Relaxed structures from a DFT study of these cases, among others:
- the reaction Ga* + F* + HCl(g) → GaCl* + HF(g) at the added Ga atom (originally bonded to 6 F) on GaF3(01-12) with one added GaF3 unit
- the reaction GaCl* + 2 F* → GaF2Cl(g) at the added Ga atom (originally bonded to 6 F) on GaF3(01-12) with one added GaF3 unit
- the reaction Ga* + 3 F* → GaF3(g) at the added Ga atom (originally bonded to 6 F) on GaF3(01-12) with one added GaF3 unit
- the reaction Ga* + 3 F* + HCl(g) → GaF2Cl(g) + HF(g) at the added Ga atom (originally bonded to 6 F) on GaF3(01-12) with one added GaF3 unit
- the etch reaction GaF3(s) + HCl(g) → GaF2Cl(g) + HF(g) of bulk GaF3 (R-3c)
- gaseous GaF2Cl
- the reaction Ga* + F* + SiCl4(g) → GaCl* + SiFCl3(g) at the added Ga atom (originally bonded to 6 F) on GaF3(01-12) with one added GaF3 unit
- the reaction Ga* + 3 F* + SiCl4(g) → GaF2Cl(g) + SiFCl3(g) at the added Ga atom (originally bonded to 6 F) on GaF3(01-12) with one added GaF3 unit

They can include metastable forms and reference structures, such as a clean host or a free molecule. Learned potentials proposed many of the starting structures, and made any amorphous part.

A slab (147 F and 49 Ga atoms), relaxed in r2SCAN+rVV10 with the first 56 atoms held:
196
Lattice="14.2072 0 0 0.9766 14.1736 0 0 0 32.5" pbc="T T F"
F 6.819 0.623 6
F 13.922 0.623 6
F 3.511 4.167 6.001
F 10.614 4.166 6
F 7.306 7.71 6
F 14.411 7.71 6.001
F 3.999 11.253 6.001
F 11.103 11.253 6
F 2.131 0.551 7.268
F 9.235 0.551 7.268
F 4.355 1.89 7.332
F 11.459 1.89 7.331
F 5.927 4.095 7.269
F 13.031 4.095 7.268
F 1.047 5.433 7.332
F 8.151 5.433 7.331
F 2.62 7.638 7.269
F 9.723 7.638 7.268
F 4.843 8.977 7.332
F 11.947 8.977 7.331
F 6.415 11.182 7.269
F 13.519 11.181 7.269
F 1.536 12.52 7.332
F 8.639 12.52 7.331
Ga 0.254 0.226 7.605
Ga 7.357 0.226 7.605
Ga 4.05 3.77 7.606
Ga 11.153 3.77 7.605
Ga 0.742 7.313 7.606
Ga 7.846 7.313 7.605
Ga 4.538 10.857 7.606
Ga 11.642 10.857 7.605
Ga 3.792 0.278 8.02
Ga 10.896 0.278 8.02
Ga 0.484 3.821 8.02
Ga 7.588 3.821 8.02
Ga 4.28 7.365 8.02
Ga 11.384 7.365 8.02
Ga 0.973 10.908 8.02
Ga 8.076 10.908 8.02
F 7.137 2.047 8.249
F 14.241 2.047 8.249
F 2.252 3.317 8.225
F 9.355 3.317 8.225
F 3.829 5.591 8.25
F 10.933 5.591 8.249
F 6.048 6.86 8.226
F 13.151 6.86 8.225
F 7.626 9.134 8.249
F 14.729 9.134 8.25
F 2.74 10.403 8.226
F 9.844 10.403 8.225
F 4.318 12.678 8.249
F 11.421 12.678 8.249
F 6.536 13.947 8.225
F 13.639 13.947 8.225
F 4.572 3.448 9.468
F 11.67 3.444 9.465
F 1.25 6.992 9.479
F 8.352 6.997 9.468
F 5.069 10.531 9.461
F 12.143 10.562 9.499
F 1.747 14.075 9.467
F 8.852 14.084 9.468
F 3.413 0.878 9.709
F 10.528 0.863 9.717
F 7.216 4.424 9.71
F 14.327 4.402 9.717
F 3.937 7.966 9.714
F 11.008 7.984 9.693
F 7.718 11.514 9.712
F 14.788 11.522 9.696
F 2.955 11.513 10.814
F 5.761 0.89 10.855
F 12.873 0.88 10.879
F 1.014 2.219 10.902
F 8.115 2.248 10.877
F 2.467 4.41 10.866
F 9.565 4.434 10.869
F 4.845 5.78 10.886
F 11.914 5.775 10.852
F 6.268 7.996 10.913
F 13.372 7.956 10.935
F 1.516 9.311 10.864
F 8.599 9.337 10.88
F 10.064 11.536 10.923
F 5.298 12.872 10.872
F 12.405 12.865 10.927
Ga 0.464 0.448 11.226
Ga 7.565 0.473 11.222
Ga 4.272 4.01 11.223
Ga 11.371 4.005 11.221
Ga 8.064 7.558 11.229
Ga 4.751 11.094 11.211
Ga 0.986 7.526 11.257
Ga 11.864 11.093 11.295
Ga 11.604 7.553 11.436
Ga 1.21 11.087 11.428
Ga 4.023 0.47 11.477
Ga 11.121 0.469 11.493
Ga 0.723 3.994 11.491
Ga 7.821 4.022 11.478
Ga 4.527 7.554 11.493
Ga 8.309 11.114 11.486
F 2.216 0.033 11.823
F 9.307 0.058 11.835
F 3.735 2.296 11.843
F 10.824 2.302 11.832
F 6.017 3.588 11.832
F 13.116 3.575 11.823
F 0.426 5.807 11.85
F 7.512 5.848 11.842
F 2.751 7.072 11.794
F 9.797 7.113 11.782
F 4.213 9.388 11.841
F 11.297 9.369 11.818
F 13.635 10.644 11.83
F 6.496 10.684 11.822
F 0.922 12.913 11.837
F 7.996 12.943 11.838
F 0.095 1.029 13.029
F 7.172 1.122 12.987
F 3.905 4.641 12.997
F 11.011 4.633 13.001
F 0.782 8.088 13.019
F 7.818 8.19 13.036
F 4.373 11.74 12.979
F 11.583 11.662 13.094
F 4.55 0.127 13.24
F 11.655 0.16 13.246
F 1.269 3.631 13.245
F 8.357 3.679 13.237
F 11.901 7.145 13.215
F 1.833 10.848 13.169
F 8.837 10.784 13.237
F 5.037 7.241 13.269
F 2.431 0.963 14.415
F 9.535 1.077 14.424
F 13.391 4.495 14.426
F 8.686 6.001 14.412
F 12.26 9.438 14.352
F 6.736 11.68 14.412
F 13.911 11.819 14.419
F 4.836 2.436 14.487
F 11.941 2.435 14.473
F 6.267 4.568 14.463
F 1.704 5.919 14.477
F 5.338 9.535 14.493
F 9.095 13.112 14.489
F 2.97 8.199 14.567
Ga 0.633 0.721 14.744
Ga 7.742 0.733 14.683
Ga 4.465 4.242 14.692
Ga 11.591 4.233 14.691
Ga 4.944 11.322 14.667
Ga 1.218 7.683 14.839
Ga 8.28 7.77 14.759
F 13.695 7.032 14.914
Ga 12.108 11.286 14.868
F 1.991 13.064 14.899
Ga 11.962 7.697 15.048
F 14.77 9.526 14.956
Ga 1.417 11.26 14.98
Ga 4.243 0.671 15.088
Ga 11.317 0.694 15.097
Ga 0.998 4.229 15.091
Ga 8.084 4.245 15.078
Ga 4.772 7.769 15.135
F 10.1 8.04 15.114
Ga 8.533 11.339 15.088
F 3.255 10.857 15.327
F 6.099 0.282 15.394
F 13.189 0.296 15.431
F 2.842 3.756 15.408
F 9.936 3.817 15.375
F 6.629 7.295 15.386
F 8.044 9.479 15.398
F 10.348 10.889 15.375
F 4.778 12.978 15.444
F 11.829 13.059 15.402
F 0.54 2.385 15.497
F 7.602 2.408 15.452
F 4.314 5.918 15.457
F 11.479 5.894 15.532
F 12.803 10.79 16.535
F 3.814 1.212 16.684
F 10.957 1.301 16.691
F 0.586 4.839 16.668
F 7.766 4.884 16.666
F 1.076 8.046 16.705
F 12.533 8.304 16.711
F 8.111 11.875 16.69
F 4.513 8.349 16.753
F 1.103 10.977 16.786
Ga 14.061 9.478 17.131
F 14.007 9.502 18.845

A slab (1 Cl, 146 F and 49 Ga atoms), relaxed in r2SCAN+rVV10 with the first 56 atoms held:
196
Lattice="14.2072 0 0 0.9766 14.1736 0 0 0 32.5" pbc="T T F"
F 6.819 0.623 6
F 13.922 0.623 6
F 3.511 4.167 6.001
F 10.614 4.166 6
F 7.306 7.71 6
F 14.411 7.71 6.001
F 3.999 11.253 6.001
F 11.103 11.253 6
F 2.131 0.551 7.268
F 9.235 0.551 7.268
F 4.355 1.89 7.332
F 11.459 1.89 7.331
F 5.927 4.095 7.269
F 13.031 4.095 7.268
F 1.047 5.433 7.332
F 8.151 5.433 7.331
F 2.62 7.638 7.269
F 9.723 7.638 7.268
F 4.843 8.977 7.332
F 11.947 8.977 7.331
F 6.415 11.182 7.269
F 13.519 11.181 7.269
F 1.536 12.52 7.332
F 8.639 12.52 7.331
Ga 0.254 0.226 7.605
Ga 7.357 0.226 7.605
Ga 4.05 3.77 7.606
Ga 11.153 3.77 7.605
Ga 0.742 7.313 7.606
Ga 7.846 7.313 7.605
Ga 4.538 10.857 7.606
Ga 11.642 10.857 7.605
Ga 3.792 0.278 8.02
Ga 10.896 0.278 8.02
Ga 0.484 3.821 8.02
Ga 7.588 3.821 8.02
Ga 4.28 7.365 8.02
Ga 11.384 7.365 8.02
Ga 0.973 10.908 8.02
Ga 8.076 10.908 8.02
F 7.137 2.047 8.249
F 14.241 2.047 8.249
F 2.252 3.317 8.225
F 9.355 3.317 8.225
F 3.829 5.591 8.25
F 10.933 5.591 8.249
F 6.048 6.86 8.226
F 13.151 6.86 8.225
F 7.626 9.134 8.249
F 14.729 9.134 8.25
F 2.74 10.403 8.226
F 9.844 10.403 8.225
F 4.318 12.678 8.249
F 11.421 12.678 8.249
F 6.536 13.947 8.225
F 13.639 13.947 8.225
F 4.572 3.448 9.468
F 11.669 3.443 9.465
F 1.252 6.99 9.476
F 8.351 6.997 9.468
F 5.07 10.531 9.46
F 12.143 10.562 9.5
F 1.747 14.076 9.467
F 8.851 14.084 9.468
F 3.413 0.878 9.71
F 10.529 0.863 9.717
F 7.215 4.424 9.71
F 14.326 4.4 9.717
F 3.938 7.966 9.714
F 11.005 7.982 9.693
F 7.719 11.514 9.712
F 14.787 11.522 9.696
F 2.957 11.515 10.81
F 5.76 0.89 10.855
F 12.872 0.882 10.88
F 1.014 2.219 10.905
F 8.114 2.248 10.877
F 2.466 4.409 10.866
F 9.564 4.434 10.869
F 4.844 5.779 10.887
F 11.912 5.774 10.852
F 6.268 7.996 10.914
F 13.37 7.954 10.925
F 1.516 9.312 10.863
F 8.599 9.336 10.881
F 10.065 11.536 10.925
F 5.299 12.873 10.872
F 12.405 12.865 10.929
Ga 0.463 0.448 11.227
Ga 7.564 0.473 11.222
Ga 4.271 4.01 11.223
Ga 11.369 4.004 11.222
Ga 8.063 7.558 11.23
Ga 4.752 11.095 11.21
Ga 0.985 7.525 11.251
Ga 11.866 11.093 11.297
Ga 11.604 7.553 11.436
Ga 1.212 11.088 11.427
Ga 4.022 0.47 11.477
Ga 11.121 0.47 11.495
Ga 0.721 3.994 11.492
Ga 7.819 4.022 11.479
Ga 4.526 7.554 11.494
Ga 8.31 11.113 11.486
F 2.216 0.033 11.824
F 9.307 0.058 11.836
F 3.735 2.296 11.844
F 10.822 2.302 11.833
F 6.015 3.588 11.833
F 13.114 3.574 11.824
F 0.424 5.806 11.845
F 7.512 5.848 11.843
F 2.749 7.072 11.793
F 9.796 7.115 11.784
F 4.213 9.388 11.842
F 11.299 9.369 11.819
F 13.636 10.645 11.831
F 6.497 10.683 11.821
F 0.919 12.915 11.833
F 7.997 12.943 11.839
F 0.096 1.026 13.032
F 7.171 1.122 12.987
F 3.902 4.641 12.998
F 11.007 4.633 13.001
F 0.769 8.078 13.01
F 7.814 8.191 13.038
F 4.377 11.741 12.979
F 11.583 11.661 13.097
F 4.548 0.128 13.242
F 11.655 0.163 13.248
F 1.268 3.636 13.247
F 8.354 3.681 13.238
F 11.903 7.147 13.216
F 8.838 10.783 13.239
F 1.843 10.866 13.163
F 5.038 7.241 13.269
F 2.43 0.961 14.424
F 9.534 1.077 14.424
F 13.387 4.5 14.422
F 8.675 6.003 14.422
F 12.26 9.44 14.355
F 6.737 11.678 14.413
F 13.909 11.824 14.422
F 4.83 2.436 14.489
F 11.937 2.438 14.481
F 6.263 4.567 14.466
F 1.695 5.928 14.492
F 5.337 9.534 14.503
F 9.098 13.111 14.487
F 2.966 8.197 14.555
Ga 0.63 0.719 14.747
Ga 7.741 0.731 14.681
Ga 4.46 4.241 14.693
Ga 11.587 4.237 14.692
Ga 4.944 11.322 14.668
Ga 1.209 7.699 14.836
Ga 8.272 7.774 14.761
F 13.69 7.037 14.923
F 14.785 9.532 14.921
Ga 12.112 11.285 14.87
F 1.985 13.062 14.913
Ga 1.414 11.252 14.98
Ga 4.243 0.669 15.089
Ga 11.314 0.694 15.1
Ga 0.992 4.234 15.093
Ga 8.078 4.243 15.081
Ga 11.959 7.701 15.05
Ga 4.763 7.769 15.137
F 10.096 8.041 15.108
Ga 8.535 11.341 15.088
F 3.255 10.858 15.328
F 6.099 0.279 15.391
F 13.185 0.3 15.437
F 2.836 3.761 15.412
F 9.931 3.819 15.375
F 6.621 7.304 15.397
F 8.044 9.482 15.404
F 10.35 10.889 15.381
F 4.779 12.977 15.446
F 11.83 13.058 15.406
F 0.538 2.386 15.494
F 7.599 2.406 15.452
F 4.312 5.917 15.459
F 11.474 5.896 15.534
F 12.807 10.782 16.54
F 3.824 1.208 16.69
F 10.949 1.301 16.694
F 0.57 4.829 16.674
F 7.759 4.873 16.672
F 1.056 8.07 16.704
F 12.518 8.305 16.72
F 8.114 11.883 16.69
F 4.484 8.341 16.755
F 1.097 10.963 16.787
Ga 14.044 9.48 17.212
Cl 13.988 9.504 19.302

A slab (1 Cl, 146 F and 49 Ga atoms), relaxed in r2SCAN+rVV10 with the first 56 atoms held:
196
Lattice="14.2072 0 0 0.9766 14.1736 0 0 0 32.5" pbc="T T F"
F 6.819 0.623 6
F 13.922 0.623 6
F 3.511 4.167 6.001
F 10.614 4.166 6
F 7.306 7.71 6
F 14.411 7.71 6.001
F 3.999 11.253 6.001
F 11.103 11.253 6
F 2.131 0.551 7.268
F 9.235 0.551 7.268
F 4.355 1.89 7.332
F 11.459 1.89 7.331
F 5.927 4.095 7.269
F 13.031 4.095 7.268
F 1.047 5.433 7.332
F 8.151 5.433 7.331
F 2.62 7.638 7.269
F 9.723 7.638 7.268
F 4.843 8.977 7.332
F 11.947 8.977 7.331
F 6.415 11.182 7.269
F 13.519 11.181 7.269
F 1.536 12.52 7.332
F 8.639 12.52 7.331
Ga 0.254 0.226 7.605
Ga 7.357 0.226 7.605
Ga 4.05 3.77 7.606
Ga 11.153 3.77 7.605
Ga 0.742 7.313 7.606
Ga 7.846 7.313 7.605
Ga 4.538 10.857 7.606
Ga 11.642 10.857 7.605
Ga 3.792 0.278 8.02
Ga 10.896 0.278 8.02
Ga 0.484 3.821 8.02
Ga 7.588 3.821 8.02
Ga 4.28 7.365 8.02
Ga 11.384 7.365 8.02
Ga 0.973 10.908 8.02
Ga 8.076 10.908 8.02
F 7.137 2.047 8.249
F 14.241 2.047 8.249
F 2.252 3.317 8.225
F 9.355 3.317 8.225
F 3.829 5.591 8.25
F 10.933 5.591 8.249
F 6.048 6.86 8.226
F 13.151 6.86 8.225
F 7.626 9.134 8.249
F 14.729 9.134 8.25
F 2.74 10.403 8.226
F 9.844 10.403 8.225
F 4.318 12.678 8.249
F 11.421 12.678 8.249
F 6.536 13.947 8.225
F 13.639 13.947 8.225
F 4.572 3.448 9.468
F 11.669 3.443 9.465
F 1.252 6.99 9.476
F 8.351 6.997 9.469
F 5.071 10.531 9.46
F 12.142 10.563 9.499
F 1.747 14.076 9.467
F 8.851 14.084 9.468
F 3.413 0.878 9.71
F 10.528 0.863 9.717
F 7.215 4.424 9.71
F 14.325 4.399 9.716
F 3.938 7.966 9.714
F 11.005 7.982 9.693
F 7.719 11.514 9.712
F 14.787 11.522 9.696
F 2.957 11.515 10.81
F 5.76 0.89 10.855
F 12.872 0.883 10.881
F 1.014 2.219 10.905
F 8.114 2.248 10.877
F 2.465 4.409 10.866
F 9.563 4.434 10.869
F 4.844 5.78 10.887
F 11.912 5.774 10.853
F 6.268 7.996 10.915
F 13.37 7.954 10.924
F 1.516 9.312 10.863
F 8.6 9.336 10.881
F 10.065 11.536 10.925
F 5.299 12.873 10.872
F 12.405 12.866 10.929
Ga 0.463 0.449 11.227
Ga 7.564 0.473 11.222
Ga 4.27 4.01 11.223
Ga 11.369 4.005 11.222
Ga 8.063 7.558 11.23
Ga 4.752 11.095 11.209
Ga 0.984 7.524 11.25
Ga 11.866 11.093 11.297
Ga 11.604 7.553 11.436
Ga 1.212 11.089 11.426
Ga 4.022 0.47 11.477
Ga 11.121 0.47 11.495
Ga 0.721 3.994 11.491
Ga 7.819 4.023 11.479
Ga 4.526 7.555 11.495
Ga 8.311 11.114 11.487
F 2.216 0.033 11.824
F 9.306 0.059 11.836
F 3.734 2.296 11.844
F 10.821 2.302 11.834
F 6.015 3.588 11.833
F 13.114 3.574 11.824
F 0.423 5.805 11.844
F 7.512 5.849 11.843
F 2.749 7.072 11.793
F 9.796 7.115 11.785
F 4.213 9.389 11.842
F 11.299 9.369 11.819
F 13.637 10.645 11.831
F 6.497 10.684 11.821
F 0.918 12.915 11.832
F 7.997 12.943 11.839
F 0.096 1.026 13.032
F 7.171 1.123 12.987
F 3.901 4.642 12.997
F 11.006 4.633 13.001
F 0.766 8.075 13.009
F 7.813 8.191 13.038
F 4.379 11.741 12.979
F 11.583 11.661 13.096
F 4.548 0.128 13.242
F 11.654 0.164 13.249
F 1.268 3.636 13.247
F 8.354 3.682 13.238
F 11.904 7.148 13.216
F 8.837 10.783 13.239
F 1.845 10.87 13.162
F 5.038 7.242 13.27
F 2.429 0.96 14.426
F 9.534 1.078 14.423
F 13.386 4.5 14.421
F 8.673 6.004 14.423
F 12.261 9.44 14.355
F 6.737 11.678 14.415
F 13.909 11.825 14.423
F 4.829 2.436 14.489
F 11.936 2.439 14.486
F 6.262 4.566 14.465
F 1.693 5.929 14.492
F 5.337 9.534 14.507
F 9.098 13.111 14.486
F 2.965 8.196 14.553
Ga 0.629 0.719 14.748
Ga 7.741 0.732 14.681
Ga 4.458 4.241 14.692
Ga 11.586 4.239 14.692
Ga 4.944 11.322 14.668
Ga 1.208 7.701 14.835
Ga 8.271 7.775 14.761
F 13.689 7.038 14.925
F 14.788 9.533 14.914
Ga 12.112 11.285 14.87
F 1.983 13.063 14.917
Ga 1.414 11.252 14.98
Ga 4.243 0.67 15.089
Ga 11.313 0.694 15.101
Ga 0.991 4.235 15.092
Ga 8.077 4.243 15.081
Ga 11.959 7.703 15.051
Ga 4.761 7.769 15.138
F 10.095 8.042 15.106
Ga 8.536 11.342 15.089
F 3.255 10.859 15.329
F 6.099 0.278 15.391
F 13.183 0.301 15.438
F 2.834 3.761 15.412
F 9.929 3.821 15.375
F 6.619 7.307 15.399
F 8.044 9.483 15.406
F 10.35 10.889 15.379
F 4.778 12.977 15.447
F 11.829 13.057 15.406
F 0.537 2.386 15.495
F 7.598 2.406 15.453
F 4.312 5.916 15.459
F 11.473 5.897 15.534
F 12.806 10.782 16.541
F 3.827 1.208 16.691
F 10.944 1.294 16.696
F 0.567 4.831 16.673
F 7.757 4.874 16.673
F 1.052 8.075 16.704
F 12.515 8.307 16.722
F 8.117 11.884 16.69
F 4.475 8.338 16.757
F 1.094 10.96 16.787
Ga 14.04 9.481 17.217
Cl 13.99 9.506 19.307

A slab (1 Cl, 146 F and 49 Ga atoms), relaxed in r2SCAN+rVV10 with the first 56 atoms held:
196
Lattice="14.2072 0 0 0.9766 14.1736 0 0 0 32.5" pbc="T T F"
F 6.819 0.623 6
F 13.922 0.623 6
F 3.511 4.167 6.001
F 10.614 4.166 6
F 7.306 7.71 6
F 14.411 7.71 6.001
F 3.999 11.253 6.001
F 11.103 11.253 6
F 2.131 0.551 7.268
F 9.235 0.551 7.268
F 4.355 1.89 7.332
F 11.459 1.89 7.331
F 5.927 4.095 7.269
F 13.031 4.095 7.268
F 1.047 5.433 7.332
F 8.151 5.433 7.331
F 2.62 7.638 7.269
F 9.723 7.638 7.268
F 4.843 8.977 7.332
F 11.947 8.977 7.331
F 6.415 11.182 7.269
F 13.519 11.181 7.269
F 1.536 12.52 7.332
F 8.639 12.52 7.331
Ga 0.254 0.226 7.605
Ga 7.357 0.226 7.605
Ga 4.05 3.77 7.606
Ga 11.153 3.77 7.605
Ga 0.742 7.313 7.606
Ga 7.846 7.313 7.605
Ga 4.538 10.857 7.606
Ga 11.642 10.857 7.605
Ga 3.792 0.278 8.02
Ga 10.896 0.278 8.02
Ga 0.484 3.821 8.02
Ga 7.588 3.821 8.02
Ga 4.28 7.365 8.02
Ga 11.384 7.365 8.02
Ga 0.973 10.908 8.02
Ga 8.076 10.908 8.02
F 7.137 2.047 8.249
F 14.241 2.047 8.249
F 2.252 3.317 8.225
F 9.355 3.317 8.225
F 3.829 5.591 8.25
F 10.933 5.591 8.249
F 6.048 6.86 8.226
F 13.151 6.86 8.225
F 7.626 9.134 8.249
F 14.729 9.134 8.25
F 2.74 10.403 8.226
F 9.844 10.403 8.225
F 4.318 12.678 8.249
F 11.421 12.678 8.249
F 6.536 13.947 8.225
F 13.639 13.947 8.225
F 4.566 3.446 9.467
F 11.669 3.459 9.46
F 1.262 6.97 9.459
F 8.365 6.997 9.47
F 5.079 10.532 9.462
F 12.141 10.561 9.496
F 1.727 14.094 9.496
F 8.841 14.089 9.473
F 3.444 0.868 9.719
F 10.496 0.897 9.685
F 7.205 4.43 9.705
F 14.306 4.409 9.711
F 11.017 7.941 9.72
F 3.909 7.962 9.712
F 7.731 11.51 9.717
F 14.811 11.53 9.693
F 2.445 4.413 10.85
F 1.522 9.293 10.818
F 2.979 11.506 10.826
F 5.771 0.909 10.91
F 12.875 0.878 10.923
F 1.003 2.218 10.902
F 8.1 2.257 10.879
F 9.548 4.475 10.865
F 4.798 5.78 10.882
F 11.914 5.779 10.915
F 13.359 7.947 10.87
F 6.257 7.975 10.865
F 8.618 9.335 10.881
F 10.081 11.531 10.931
F 5.334 12.868 10.888
F 12.405 12.877 10.944
Ga 7.565 0.474 11.235
Ga 4.245 4.002 11.22
Ga 11.349 4.021 11.213
Ga 0.957 7.534 11.21
Ga 8.063 7.563 11.224
Ga 4.777 11.094 11.216
Ga 0.48 0.44 11.291
Ga 11.885 11.081 11.295
Ga 11.097 0.498 11.418
Ga 1.235 11.069 11.422
Ga 4.031 0.463 11.504
Ga 0.7 3.992 11.475
Ga 7.804 4.033 11.474
Ga 4.515 7.554 11.481
Ga 11.616 7.552 11.505
Ga 8.33 11.112 11.491
F 9.303 0.051 11.809
F 3.72 2.293 11.85
F 10.758 2.336 11.757
F 5.997 3.601 11.825
F 13.093 3.571 11.817
F 0.422 5.826 11.835
F 7.506 5.86 11.839
F 2.705 7.131 11.828
F 9.802 7.129 11.843
F 4.234 9.385 11.837
F 13.658 10.608 11.771
F 6.521 10.676 11.832
F 8 12.94 11.843
F 3.225 14.17 11.82
F 11.318 9.358 11.851
F 0.932 12.875 11.853
F 7.293 1.13 13.033
F 3.853 4.639 12.988
F 10.977 4.556 13.034
F 0.587 8.167 12.986
F 7.694 8.21 12.995
F 4.409 11.723 12.993
F 0.236 1.01 13.076
F 1.864 10.62 13.128
F 11.641 11.575 13.09
F 11.45 0.435 13.211
F 1.24 3.665 13.225
F 8.333 3.707 13.236
F 5.048 7.208 13.24
F 8.867 10.771 13.246
F 4.563 0.145 13.275
F 12.137 7.201 13.272
F 13.987 11.558 14.319
F 13.297 4.489 14.397
F 6.202 4.608 14.397
F 2.948 8.062 14.446
F 2.114 12.936 14.421
F 9.096 13.129 14.412
F 4.808 2.441 14.522
F 1.505 5.93 14.48
F 8.615 6.015 14.475
F 10.067 8.11 14.49
F 5.352 9.512 14.465
F 6.791 11.647 14.476
F 2.462 0.968 14.552
F 12.507 9.486 14.57
Ga 4.407 4.234 14.684
Ga 1.148 7.726 14.67
Ga 8.257 7.821 14.692
Ga 4.997 11.311 14.677
Ga 7.729 0.718 14.762
Ga 11.513 4.244 14.75
Ga 0.682 0.555 14.881
Ga 1.536 11.2 14.913
Ga 12.186 11.294 14.91
F 14.073 14.068 14.872
F 11.867 2.407 15.019
F 11.602 13.072 15.049
Ga 11.354 0.588 15.097
F 9.532 1.116 15.109
Ga 0.9 4.151 15.073
Ga 7.977 4.276 15.073
Ga 4.758 7.751 15.093
Ga 11.869 7.768 15.139
Ga 8.628 11.334 15.091
Ga 4.247 0.665 15.152
F 0.383 2.336 15.348
F 6.103 0.238 15.441
F 7.47 2.439 15.394
F 2.765 3.77 15.384
F 9.834 3.845 15.399
F 6.613 7.35 15.386
F 13.731 7.302 15.409
F 1.039 9.429 15.42
F 3.339 10.816 15.367
F 10.435 10.837 15.389
F 4.277 5.906 15.451
F 11.414 5.909 15.497
F 8.106 9.489 15.455
F 4.808 12.961 15.47
F 12.909 11.74 16.626
F 1.187 11.783 16.633
F 0.412 0.102 16.711
F 0.491 4.717 16.668
F 7.608 4.819 16.686
F 4.383 8.336 16.689
F 8.288 11.968 16.678
F 3.937 1.215 16.773
F 11.499 8.284 16.759
F 11.829 0.301 16.894
Ga 14.152 13.099 17.28
Cl 14.166 13.015 19.367
